Relaxed structures: LaNiAgSi2

Films of LaNiAgSi2 with (100) faces were cut to different thicknesses. Each has the bulk's composition, and bare surfaces. Indices refer to the conventional cell of the ordered crystal (P4/nmm). The in-plane lattice was held at the bulk's, and all atoms relaxed.

The (100) surface of LaNiAgSi2 (P4/nmm), 4.2 Å film, relaxed in r2SCAN:
10
Lattice="4.206 0 0 0 10.0406 0 0 0 15.0843" pbc="T T F"
La 2.103 3.067 6.028
Si 0 5.342 6.135
Ag 0 9.449 6.945
Ni 2.103 5.805 7.002
Si 2.103 8.072 7.16
Si 0 1.969 7.924
Ag 2.103 0.591 8.14
Ni 0 4.236 8.082
Si 2.103 4.698 8.949
La 0 6.974 9.056

The (100) surface of LaNiAgSi2 (P4/nmm), 4.2 Å film, relaxed in PBEsol:
10
Lattice="4.1686 0 0 0 9.927 0 0 0 15.0843" pbc="T T F"
La 2.084 2.999 6.084
Si 0 5.264 6.121
Ag 0 9.375 6.907
Ni 2.084 5.732 6.993
Si 2.084 8 7.106
Si 0 1.928 7.979
Ni 0 4.195 8.092
Ag 2.084 0.552 8.177
Si 2.084 4.663 8.963
La 0 6.928 9.001

The (100) surface of LaNiAgSi2 (P4/nmm), 4.2 Å film, relaxed in r2SCAN+rVV10:
10
Lattice="4.1922 0 0 0 10.0046 0 0 0 15.0843" pbc="T T F"
La 2.096 3.029 6.049
Si 0 5.314 6.13
Ag 0 9.442 6.914
Ni 2.096 5.78 6.999
Si 2.096 8.05 7.121
Si 0 1.955 7.963
Ni 0 4.225 8.086
Ag 2.096 0.563 8.171
Si 2.096 4.691 8.954
La 0 6.976 9.035

The (100) surface of LaNiAgSi2 (P4/nmm), 6.3 Å film, relaxed in r2SCAN:
15
Lattice="4.206 0 0 0 10.0406 0 0 0 17.1686" pbc="T T F"
La 2.103 2.746 6.511
Si 0 5.071 6.511
Si 2.103 8.418 6.475
Ni 2.103 6.121 6.647
Ag 0 9.91 6.571
Ag 2.103 0.041 8.584
Si 0 1.645 8.584
Ni 0 3.908 8.584
Si 2.103 4.96 8.584
La 0 7.402 8.584
Ni 2.103 6.121 10.521
Ag 0 9.91 10.598
La 2.103 2.746 10.657
Si 0 5.071 10.657
Si 2.103 8.418 10.694

The (100) surface of LaNiAgSi2 (P4/nmm), 6.3 Å film, relaxed in PBEsol:
15
Lattice="4.1686 0 0 0 9.927 0 0 0 17.1686" pbc="T T F"
La 2.084 2.688 6.521
Si 0 5.01 6.524
Si 2.084 8.336 6.505
Ni 2.084 6.054 6.644
Ag 0 9.819 6.584
Ag 2.084 0.041 8.584
Si 0 1.615 8.584
Ni 0 3.861 8.584
Si 2.084 4.902 8.584
La 0 7.323 8.584
Ni 2.084 6.054 10.524
La 2.084 2.688 10.647
Si 0 5.01 10.644
Ag 0 9.819 10.585
Si 2.084 8.336 10.664

The (100) surface of LaNiAgSi2 (P4/nmm), 6.3 Å film, relaxed in r2SCAN+rVV10:
15
Lattice="4.1922 0 0 0 10.0046 0 0 0 17.1686" pbc="T T F"
La 2.096 2.725 6.508
Si 0 5.053 6.51
Si 2.096 8.39 6.469
Ni 2.096 6.1 6.646
Ag 0 9.884 6.579
Ag 2.096 0.037 8.584
Si 0 1.637 8.584
Ni 0 3.894 8.584
Si 2.096 4.942 8.584
La 0 7.38 8.584
Ni 2.096 6.1 10.522
Ag 0 9.884 10.59
La 2.096 2.725 10.66
Si 0 5.053 10.658
Si 2.096 8.39 10.699

The (100) surface of LaNiAgSi2 (P4/nmm), 8.3 Å film, relaxed in r2SCAN:
20
Lattice="4.206 0 0 0 10.0406 0 0 0 19.2528" pbc="T T F"
Si 2.103 8.36 6.435
La 2.103 2.795 6.48
Si 0 5.088 6.484
Ag 0 9.868 6.513
Ni 2.103 6.094 6.656
Si 0 1.61 8.455
Ag 2.103 0.023 8.567
Ni 0 3.912 8.584
Si 2.103 5.012 8.638
La 0 7.424 8.593
Si 0 5.028 10.615
La 2.103 2.616 10.66
Ni 2.103 6.129 10.669
Ag 0 10.018 10.686
Si 2.103 8.431 10.798
Ni 0 3.947 12.597
Ag 2.103 0.173 12.74
Si 0 1.681 12.818
Si 2.103 4.953 12.769
La 0 7.246 12.773

The (100) surface of LaNiAgSi2 (P4/nmm), 8.3 Å film, relaxed in PBEsol:
20
Lattice="4.1686 0 0 0 9.927 0 0 0 19.2528" pbc="T T F"
La 2.084 2.727 6.517
Si 0 5.001 6.513
Si 2.084 8.298 6.475
Ni 2.084 6.03 6.646
Ag 0 9.782 6.552
Si 0 1.577 8.501
Ag 2.084 0.015 8.589
Ni 0 3.857 8.605
Si 2.084 4.946 8.626
La 0 7.327 8.587
Si 0 4.981 10.627
Ni 2.084 6.07 10.647
La 2.084 2.6 10.666
Ag 0 9.912 10.664
Si 2.084 8.35 10.752
Ni 0 3.897 12.607
Ag 2.084 0.145 12.701
Si 2.084 4.926 12.74
La 0 7.2 12.736
Si 0 1.629 12.778

The (100) surface of LaNiAgSi2 (P4/nmm), 8.3 Å film, relaxed in r2SCAN+rVV10:
20
Lattice="4.1922 0 0 0 10.0046 0 0 0 19.2528" pbc="T T F"
Si 2.096 8.34 6.433
La 2.096 2.768 6.484
Si 0 5.064 6.489
Ag 0 9.845 6.529
Ni 2.096 6.075 6.654
Si 0 1.602 8.469
Ag 2.096 0.018 8.576
Ni 0 3.896 8.589
Si 2.096 4.993 8.634
La 0 7.397 8.593
Si 0 5.012 10.619
La 2.096 2.608 10.66
Ni 2.096 6.109 10.664
Ag 0 9.987 10.677
Si 2.096 8.403 10.783
Ni 0 3.929 12.599
Ag 2.096 0.16 12.724
Si 0 1.664 12.82
Si 2.096 4.94 12.763
La 0 7.237 12.769
